Relaxed structures: R-3m MgAl2Se4(0001) on Cmcm Ta3N5(001)

6 cells of MgAl2Se4(0001) on 4 of Ta3N5(001), with [1-210] along [100]; the film is strained by +1.7% and +0.0% in the plane and −0.1% along its normal. The learned potential PET-MAD placed the film on the substrate, for up to three pairs of terminations. DFT then relaxed up to 6 Å on each side of the interface, with the rest of the substrate held and the rest of the film rigid, and the same atoms of each slab alone.

The interface (24 Al, 12 Mg, 100 N, 48 Se and 60 Ta atoms), relaxed in r2SCAN+rVV10:
244
Lattice="3.874 0 0 0 20.4808 0 0 0 64" pbc="T T F"
N 1.934 2.02 7.297
N 3.871 7.14 7.297
N 1.934 12.26 7.297
N 3.871 17.38 7.297
Ta 3.871 1.461 7.563
Ta 1.934 6.581 7.563
Ta 3.871 11.702 7.563
Ta 1.934 16.822 7.563
N 1.935 4.817 8.02
N 3.872 9.937 8.02
N 1.935 15.057 8.02
N 3.872 20.177 8.02
Ta 1.936 3.241 9.123
Ta 3.873 8.361 9.123
Ta 1.936 13.481 9.123
Ta 3.873 18.601 9.123
N 3.873 2.507 9.232
N 1.936 7.627 9.232
N 3.873 12.748 9.232
N 1.936 17.868 9.232
N 1.939 4.658 10.63
N 0.002 9.778 10.63
N 1.939 14.898 10.63
N 0.002 20.018 10.63
N 1.937 1.987 11.034
N 3.873 7.107 11.034
N 1.937 12.227 11.034
N 3.873 17.347 11.034
Ta 0.002 1.381 11.232
Ta 1.94 6.501 11.232
Ta 0.002 11.621 11.232
Ta 1.94 16.741 11.232
Ta 1.937 3.752 12.444
Ta 0 8.872 12.444
Ta 1.937 13.992 12.444
Ta 0 19.112 12.444
N 0 3.158 12.584
N 1.937 8.278 12.584
N 0 13.398 12.584
N 1.937 18.518 12.584
N 0 0.482 13.052
N 1.937 5.602 13.052
N 0 10.722 13.052
N 1.937 15.842 13.052
Ta 0 2.016 14.396
N 1.937 2.694 14.396
Ta 1.937 7.136 14.396
N 0 7.814 14.396
Ta 0 12.257 14.396
N 1.937 12.934 14.396
Ta 1.937 17.377 14.396
N 0 18.054 14.396
N 0 0.482 15.739
N 1.937 5.602 15.739
N 0 10.722 15.739
N 1.937 15.842 15.739
N 0 3.158 16.207
N 1.937 8.278 16.207
N 0 13.398 16.207
N 1.937 18.518 16.207
Ta 1.937 3.752 16.347
Ta 0 8.872 16.347
Ta 1.937 13.992 16.347
Ta 0 19.112 16.347
Ta 0 1.369 17.58
Ta 1.937 6.489 17.58
Ta 0 11.609 17.58
Ta 1.937 16.729 17.58
N 1.937 1.963 17.72
N 0 7.083 17.72
N 1.937 12.203 17.72
N 0 17.323 17.72
N 1.937 4.639 18.188
N 0 9.759 18.188
N 1.937 14.879 18.188
N 0 19.999 18.188
N 0 2.426 19.532
Ta 1.937 3.104 19.532
N 1.937 7.547 19.532
Ta 0 8.224 19.532
N 0 12.667 19.532
Ta 1.937 13.344 19.532
N 1.937 17.787 19.532
Ta 0 18.464 19.532
N 1.937 4.639 20.875
N 0 9.759 20.875
N 1.937 14.879 20.875
N 0 19.999 20.875
N 1.937 1.963 21.343
N 0 7.083 21.343
N 1.937 12.203 21.343
N 0 17.323 21.343
Ta 0 1.369 21.483
Ta 1.937 6.489 21.483
Ta 0 11.609 21.483
Ta 1.937 16.729 21.483
Ta 1.937 3.752 22.716
Ta 0 8.872 22.716
Ta 1.937 13.992 22.716
Ta 0 19.112 22.716
N 0 3.158 22.856
N 1.937 8.278 22.856
N 0 13.398 22.856
N 1.937 18.518 22.856
N 0 0.482 23.324
N 1.937 5.602 23.324
N 0 10.722 23.324
N 1.937 15.842 23.324
Ta 0 2.016 24.668
N 1.937 2.694 24.668
Ta 1.937 7.136 24.668
N 0 7.814 24.668
Ta 0 12.257 24.668
N 1.937 12.934 24.668
Ta 1.937 17.377 24.668
N 0 18.054 24.668
N 0 0.482 26.012
N 1.937 5.602 26.012
N 0 10.722 26.012
N 1.937 15.842 26.012
N 0 3.158 26.479
N 1.937 8.278 26.479
N 0 13.398 26.479
N 1.937 18.518 26.479
Ta 1.937 3.752 26.619
Ta 0 8.872 26.619
Ta 1.937 13.992 26.619
Ta 0 19.112 26.619
Ta 0.022 1.386 27.822
Ta 1.948 6.512 27.824
Ta 3.852 11.626 27.822
Ta 1.926 16.753 27.824
N 1.967 1.974 28.015
N 0.009 7.1 28.033
N 1.907 12.214 28.015
N 3.865 17.34 28.033
N 1.974 4.655 28.426
N 0.009 9.773 28.442
N 1.9 14.895 28.426
N 3.865 20.013 28.442
N 0.078 2.48 29.811
N 1.952 7.614 29.846
N 3.796 12.72 29.811
N 1.922 17.854 29.846
Ta 2.016 3.224 29.887
Ta 0.007 8.371 29.931
Ta 1.858 13.465 29.887
Ta 3.867 18.612 29.931
N 1.951 4.769 31.056
N 3.784 9.897 31.127
N 1.922 15.009 31.057
N 0.09 20.137 31.127
Ta 0.11 1.452 31.509
Ta 1.963 6.536 31.512
Ta 3.764 11.693 31.509
Ta 1.911 16.776 31.512
N 2.058 2.001 31.665
N 0.033 7.099 31.723
N 1.816 12.242 31.665
N 3.841 17.339 31.723
Se 1.068 8.854 34.31
Se 2.808 19.095 34.31
Se 0.651 1.973 34.417
Se 2.704 5.453 34.35
Se 3.225 12.214 34.417
Se 1.172 15.693 34.35
Al 2.635 0.798 35.43
Al 0.768 4.292 35.366
Al 2.957 7.735 35.381
Al 1.241 11.039 35.429
Al 3.108 14.532 35.365
Al 0.919 17.975 35.382
Se 0.939 4.208 37.65
Se 2.938 14.448 37.65
Se 2.851 0.795 37.704
Se 2.938 7.629 37.673
Se 1.026 11.035 37.704
Se 0.939 17.869 37.673
Mg 0.97 1.95 39.105
Mg 2.907 5.364 39.105
Mg 0.97 8.777 39.105
Mg 2.907 12.191 39.105
Mg 0.97 15.604 39.105
Mg 2.907 19.018 39.105
Se 2.906 3.103 40.532
Se 0.969 6.516 40.532
Se 2.906 9.93 40.532
Se 0.969 13.343 40.532
Se 2.906 16.757 40.532
Se 0.969 20.17 40.532
Al 2.907 3.07 42.82
Al 0.97 6.484 42.82
Al 2.907 9.897 42.82
Al 0.97 13.311 42.82
Al 2.907 16.724 42.82
Al 0.97 20.138 42.82
Se 0.969 1.924 43.859
Se 2.906 5.337 43.859
Se 0.969 8.751 43.859
Se 2.906 12.164 43.859
Se 0.969 15.577 43.859
Se 2.906 18.991 43.859
Se 2.908 3.11 47.197
Se 0.971 6.524 47.197
Se 2.908 9.937 47.197
Se 0.971 13.35 47.197
Se 2.908 16.764 47.197
Se 0.971 20.177 47.197
Al 0.969 1.964 48.235
Al 2.906 5.377 48.235
Al 0.969 8.791 48.235
Al 2.906 12.204 48.235
Al 0.969 15.618 48.235
Al 2.906 19.031 48.235
Se 0.97 1.935 50.523
Se 2.906 5.349 50.523
Se 0.97 8.762 50.523
Se 2.906 12.176 50.523
Se 0.97 15.589 50.523
Se 2.906 19.003 50.523
Mg 2.907 3.088 51.95
Mg 0.97 6.502 51.95
Mg 2.907 9.915 51.95
Mg 0.97 13.328 51.95
Mg 2.907 16.742 51.95
Mg 0.97 20.155 51.95
Se 2.907 0.828 53.372
Se 0.97 4.241 53.372
Se 2.907 7.655 53.372
Se 0.97 11.068 53.372
Se 2.907 14.481 53.372
Se 0.97 17.895 53.372
Al 2.907 0.78 55.659
Al 0.97 4.194 55.659
Al 2.907 7.607 55.659
Al 0.97 11.021 55.659
Al 2.907 14.434 55.659
Al 0.97 17.848 55.659
Se 2.906 3.047 56.703
Se 0.969 6.461 56.703
Se 2.906 9.874 56.703
Se 0.969 13.288 56.703
Se 2.906 16.701 56.703
Se 0.969 20.114 56.703

The strained slab of R-3m MgAl2Se4(0001) alone (24 Al, 12 Mg and 48 Se atoms), relaxed in r2SCAN+rVV10:
84
Lattice="3.874 0 0 0 20.4808 0 0 0 35.84" pbc="T T F"
Se 0.969 1.992 6.747
Se 2.905 5.406 6.746
Se 0.969 8.82 6.745
Se 2.907 12.232 6.747
Se 0.967 15.648 6.747
Se 2.908 19.06 6.748
Al 2.907 0.847 7.791
Al 0.971 4.26 7.79
Al 2.906 7.673 7.789
Al 0.97 11.086 7.79
Al 2.906 14.499 7.79
Al 0.971 17.913 7.792
Se 2.907 0.799 10.077
Se 0.97 4.213 10.076
Se 2.907 7.626 10.076
Se 0.97 11.04 10.077
Se 2.906 14.453 10.076
Se 0.97 17.865 10.078
Mg 0.97 1.953 11.498
Mg 2.907 5.366 11.498
Mg 0.97 8.78 11.498
Mg 2.907 12.193 11.498
Mg 0.97 15.607 11.498
Mg 2.907 19.02 11.498
Se 2.906 3.106 12.924
Se 0.969 6.519 12.924
Se 2.906 9.932 12.924
Se 0.969 13.346 12.924
Se 2.906 16.759 12.924
Se 0.969 20.173 12.924
Al 2.908 3.073 15.212
Al 0.971 6.486 15.212
Al 2.908 9.9 15.212
Al 0.971 13.313 15.212
Al 2.908 16.727 15.212
Al 0.971 20.14 15.212
Se 0.969 1.926 16.251
Se 2.906 5.34 16.251
Se 0.969 8.753 16.251
Se 2.906 12.166 16.251
Se 0.969 15.58 16.251
Se 2.906 18.994 16.251
Se 2.908 3.112 19.589
Se 0.971 6.526 19.589
Se 2.908 9.939 19.589
Se 0.971 13.353 19.589
Se 2.908 16.766 19.589
Se 0.971 20.18 19.589
Al 0.97 1.966 20.628
Al 2.907 5.38 20.628
Al 0.97 8.793 20.628
Al 2.907 12.207 20.628
Al 0.97 15.62 20.628
Al 2.907 19.034 20.628
Se 0.97 1.938 22.915
Se 2.907 5.351 22.915
Se 0.97 8.765 22.915
Se 2.907 12.178 22.915
Se 0.97 15.592 22.915
Se 2.907 19.005 22.915
Mg 2.907 3.091 24.342
Mg 0.97 6.504 24.342
Mg 2.907 9.918 24.342
Mg 0.97 13.331 24.342
Mg 2.907 16.744 24.342
Mg 0.97 20.158 24.342
Se 2.907 0.83 25.764
Se 0.97 4.244 25.764
Se 2.907 7.657 25.764
Se 0.97 11.07 25.764
Se 2.907 14.484 25.764
Se 0.97 17.897 25.764
Al 2.907 0.783 28.051
Al 0.97 4.196 28.051
Al 2.907 7.61 28.051
Al 0.97 11.023 28.051
Al 2.907 14.437 28.051
Al 0.97 17.85 28.051
Se 2.906 3.05 29.095
Se 0.969 6.463 29.095
Se 2.906 9.877 29.095
Se 0.969 13.29 29.095
Se 2.906 16.703 29.095
Se 0.969 20.117 29.095
